Relaxed structures: Pmmn RuB2(001) on P-31m Ta2N(11-2-1)

4 cells of RuB2(001) on 1 of Ta2N(11-2-1), with [2-10] along [2-1-13]; the film is strained by −1.6% and −2.4% in the plane and +1.1% along its normal. The learned potential PET-MAD placed the film on the substrate, for up to three pairs of terminations. DFT then relaxed up to 6 Å on each side of the interface, with the rest of the substrate held and the rest of the film rigid, and the same atoms of each slab alone.

The interface (48 B, 15 N, 24 Ru and 30 Ta atoms), relaxed in r2SCAN+rVV10:
117
Lattice="7.2185 0 0 -1.4273 7.076 0 0 0 38.4" pbc="T T F"
N -0.886 6.639 7.658
N 4.2 0.532 8.448
N 6.107 2.861 8.448
Ta 6.345 0.719 8.469
Ta 0.98 3.062 8.593
Ta 2.986 5.516 8.599
Ta 2.053 0.318 8.746
Ta 5.898 5.008 8.744
Ta 4.012 2.632 8.89
N 2.489 3.873 9.796
Ta 0.961 5.123 10.693
Ta 4.31 0.427 10.76
Ta 6.229 2.77 10.758
N 2.176 0.179 10.909
N 6.049 4.912 10.909
Ta 1.995 2.3 11.112
Ta 3.935 4.662 11.111
Ta -1.396 7.052 11.102
N 5.793 1.172 12.105
Ta 2.39 0.013 13.074
Ta 4.321 2.372 13.074
Ta 6.251 4.73 13.074
N 2.185 2.138 13.278
N 4.123 4.509 13.289
Ta 0.047 1.962 13.42
Ta 1.991 4.278 13.446
Ta 3.931 6.653 13.446
N 0.48 5.486 14.401
Ta 2.335 1.982 15.43
Ta 4.354 4.326 15.436
Ta -0.977 6.756 15.425
N 0.233 1.772 15.575
Ta 2.003 6.263 15.644
N 4.14 6.503 15.595
Ta 5.355 1.589 15.807
Ta 0.015 3.881 15.782
N 3.87 2.768 16.802
Ta 2.349 4.013 17.654
Ta 4.221 6.324 17.737
N 2.149 6.096 17.766
Ta 0.068 5.956 17.87
Ta 3.335 1.077 17.959
N 0.205 3.768 17.963
Ta 5.273 3.58 18.426
Ta 0.451 1.669 18.493
Ru 5.109 0.971 19.945
Ru 2.87 2.695 19.974
Ru 0.676 4.38 19.997
Ru 5.745 6.189 19.952
B 0.583 6.443 20.642
B 3.083 0.646 20.674
B -0.152 1.107 20.741
B 4.848 2.926 20.748
B 2.686 4.722 20.691
B 3.716 6.011 20.678
B 0.925 2.4 20.757
B 5.895 4.238 20.757
B 4.48 0.221 21.862
B 5.629 1.623 21.898
B 2.326 1.956 21.9
B 3.437 3.395 21.907
B 0.13 3.725 21.918
B 1.272 5.126 21.89
B 5.173 5.521 21.905
B -0.863 6.894 21.89
Ru 2.511 0.009 22.759
Ru 0.354 1.777 22.785
Ru 5.399 3.56 22.786
Ru 3.231 5.338 22.775
Ru 5.041 0.907 23.974
Ru 2.873 2.672 23.979
Ru 0.708 4.438 23.981
Ru 5.771 6.209 23.98
B 3.072 0.702 24.832
B -0.219 1.104 24.832
B 0.91 2.47 24.832
B 4.838 2.873 24.832
B 5.968 4.239 24.832
B 2.677 4.642 24.832
B 3.806 6.008 24.832
B 0.515 6.411 24.832
B 4.471 0.22 25.955
B 5.603 1.586 25.956
B 2.309 1.989 25.955
B 3.441 3.355 25.956
B 0.148 3.758 25.955
B 1.28 5.124 25.956
B 5.205 5.527 25.955
B -0.882 6.893 25.956
Ru 2.51 0.018 26.817
Ru 0.348 1.787 26.817
Ru 5.405 3.556 26.817
Ru 3.244 5.325 26.817
Ru 5.037 0.904 28.003
Ru 2.876 2.673 28.003
Ru 0.714 4.442 28.003
Ru 5.771 6.211 28.003
B 3.083 0.724 28.893
B 6.989 1.084 28.893
B 0.922 2.493 28.893
B 4.827 2.853 28.893
B 5.979 4.262 28.893
B 2.666 4.622 28.893
B 3.817 6.031 28.893
B 0.505 6.391 28.893
B 4.509 0.26 30.058
B 5.566 1.55 30.053
B 2.348 2.029 30.058
B 3.404 3.319 30.053
B 0.186 3.798 30.058
B 1.243 5.088 30.053
B 5.243 5.567 30.058
B -0.919 6.857 30.053
Ru 2.508 0.018 30.746
Ru 0.347 1.788 30.746
Ru 5.404 3.556 30.746
Ru 3.242 5.325 30.746

The strained slab of Pmmn RuB2(001) alone (48 B and 24 Ru atoms), relaxed in r2SCAN+rVV10:
72
Lattice="7.2185 0 0 -1.4273 7.076 0 0 0 24" pbc="T T F"
Ru 5.043 0.884 6.626
Ru 2.881 2.653 6.626
Ru 0.72 4.422 6.626
Ru 5.777 6.191 6.626
B 3.056 0.662 7.341
B -0.188 1.107 7.341
B 0.894 2.431 7.341
B 4.869 2.876 7.341
B 5.952 4.2 7.341
B 2.707 4.645 7.341
B 3.79 5.969 7.341
B 0.546 6.414 7.341
B 4.469 0.183 8.502
B 5.617 1.586 8.501
B 2.308 1.952 8.502
B 3.455 3.355 8.501
B 0.146 3.721 8.502
B 1.294 5.124 8.501
B 5.203 5.49 8.502
B -0.868 6.893 8.501
Ru 2.514 0 9.372
Ru 0.353 1.769 9.372
Ru 5.41 3.538 9.372
Ru 3.248 5.307 9.372
Ru 5.043 0.884 10.58
Ru 2.882 2.653 10.58
Ru 0.72 4.422 10.58
Ru 5.777 6.191 10.58
B 3.079 0.683 11.438
B -0.212 1.085 11.439
B 0.917 2.452 11.438
B 4.845 2.854 11.439
B 5.974 4.221 11.438
B 2.684 4.623 11.439
B 3.813 5.99 11.438
B 0.522 6.392 11.439
B 4.478 0.201 12.561
B 5.61 1.568 12.562
B 2.316 1.97 12.561
B 3.448 3.337 12.562
B 0.155 3.739 12.561
B 1.287 5.106 12.562
B 5.212 5.508 12.561
B -0.875 6.875 12.562
Ru 2.517 0 13.423
Ru 0.355 1.769 13.423
Ru 5.412 3.538 13.423
Ru 3.251 5.307 13.423
Ru 5.044 0.885 14.61
Ru 2.883 2.654 14.61
Ru 0.721 4.423 14.61
Ru 5.778 6.192 14.61
B 3.09 0.706 15.499
B 6.996 1.065 15.499
B 0.929 2.474 15.499
B 4.834 2.834 15.499
B 5.986 4.244 15.499
B 2.673 4.604 15.499
B 3.824 6.013 15.499
B 0.512 6.372 15.499
B 4.516 0.242 16.664
B 5.573 1.532 16.659
B 2.355 2.011 16.664
B 3.411 3.301 16.659
B 0.193 3.78 16.664
B 1.25 5.07 16.659
B 5.25 5.549 16.664
B -0.912 6.839 16.659
Ru 2.515 0 17.352
Ru 0.354 1.769 17.352
Ru 5.411 3.538 17.352
Ru 3.249 5.307 17.352

The interface (48 B, 15 N, 24 Ru and 30 Ta atoms), relaxed in r2SCAN+rVV10:
117
Lattice="7.2185 0 0 -1.4273 7.076 0 0 0 35.84" pbc="T T F"
N 4.205 0.494 6.709
N 6.146 2.866 6.704
Ta 1.016 3.058 6.752
Ta 2.999 5.482 6.755
Ta 6.331 0.732 6.852
Ta 5.851 5.004 7.05
Ta 2.052 0.359 7.051
Ta 4.027 2.621 7.127
N 2.494 3.872 8.014
Ta 4.319 0.408 9.002
Ta 6.248 2.764 8.997
Ta 0.988 5.1 8.964
N 2.18 0.165 9.137
N 6.062 4.912 9.135
Ta 2.003 2.311 9.36
Ta 3.925 4.654 9.361
Ta -1.385 7.043 9.366
N 5.793 1.171 10.345
Ta 2.39 0.013 11.314
Ta 4.321 2.372 11.314
Ta 6.251 4.73 11.314
N 2.182 2.153 11.499
N 4.112 4.511 11.499
Ta 0.043 1.934 11.685
Ta 1.974 4.293 11.684
Ta 3.904 6.651 11.685
N 0.507 5.512 12.641
Ta -0.995 6.712 13.6
Ta 2.413 1.968 13.67
Ta 4.314 4.35 13.661
N 0.255 1.759 13.797
Ta 0.071 3.891 13.917
N 4.102 6.489 13.865
Ta 1.954 6.316 13.998
Ta 5.302 1.546 14.053
N 3.842 2.719 15.072
Ta 0.403 1.669 15.943
Ta 2.345 3.977 16
Ta 4.192 6.319 16.003
N 0.267 3.79 16.061
Ta 5.417 3.563 16.201
Ta 0.046 5.854 16.186
N 2.133 6.143 16.203
Ta 3.379 1.27 16.747
N 5.78 6.954 16.869
Ru 3.86 3.959 18.311
Ru 1.763 5.755 18.343
Ru 1.017 0.471 18.419
Ru 6.014 2.162 18.36
B 5.905 4.212 19.02
B 2.985 0.679 19.128
B 4.05 1.975 19.091
B 0.798 2.469 19.133
B 1.858 3.735 19.074
B -0.233 5.491 19.1
B 3.777 5.973 19.112
B 6.247 0.181 19.207
B 1.584 1.162 20.314
B 5.481 1.491 20.307
B 6.619 2.894 20.271
B 3.315 3.279 20.275
B 4.476 4.661 20.262
B 1.184 5.05 20.27
B 2.337 6.436 20.273
B -0.984 6.806 20.311
Ru 3.542 1.331 21.172
Ru 1.373 3.103 21.176
Ru -0.788 4.842 21.157
Ru 4.267 6.609 21.198
Ru 1.005 0.432 22.373
Ru 6.058 2.205 22.376
Ru 3.898 3.969 22.371
Ru 1.745 5.743 22.368
B 6.26 0.232 23.227
B 2.969 0.635 23.227
B 4.099 2.002 23.227
B 0.808 2.404 23.227
B 1.937 3.771 23.227
B 5.865 4.173 23.227
B -0.224 5.54 23.227
B 3.703 5.942 23.227
B 5.498 1.52 24.35
B 3.336 3.289 24.35
B 1.175 5.058 24.35
B -0.987 6.827 24.35
B 1.572 1.117 24.35
B 6.63 2.886 24.35
B 4.468 4.655 24.35
B 2.307 6.424 24.35
Ru 3.536 1.319 25.212
Ru 1.375 3.087 25.212
Ru -0.787 4.857 25.212
Ru 4.27 6.626 25.212
Ru 1.007 0.435 26.398
Ru 6.064 2.204 26.398
Ru 3.902 3.973 26.398
Ru 1.741 5.742 26.398
B 6.271 0.255 27.287
B 2.958 0.615 27.287
B 4.11 2.024 27.287
B 0.797 2.384 27.287
B 1.948 3.793 27.287
B 5.854 4.153 27.287
B -0.213 5.562 27.287
B 3.693 5.922 27.287
B 1.536 1.081 28.448
B 6.593 2.85 28.448
B 4.431 4.619 28.448
B 2.27 6.388 28.448
B 5.536 1.56 28.453
B 3.374 3.329 28.453
B 1.213 5.098 28.453
B -0.949 6.867 28.453
Ru 3.535 1.319 29.14
Ru 1.373 3.088 29.14
Ru -0.788 4.857 29.14
Ru 4.269 6.626 29.14
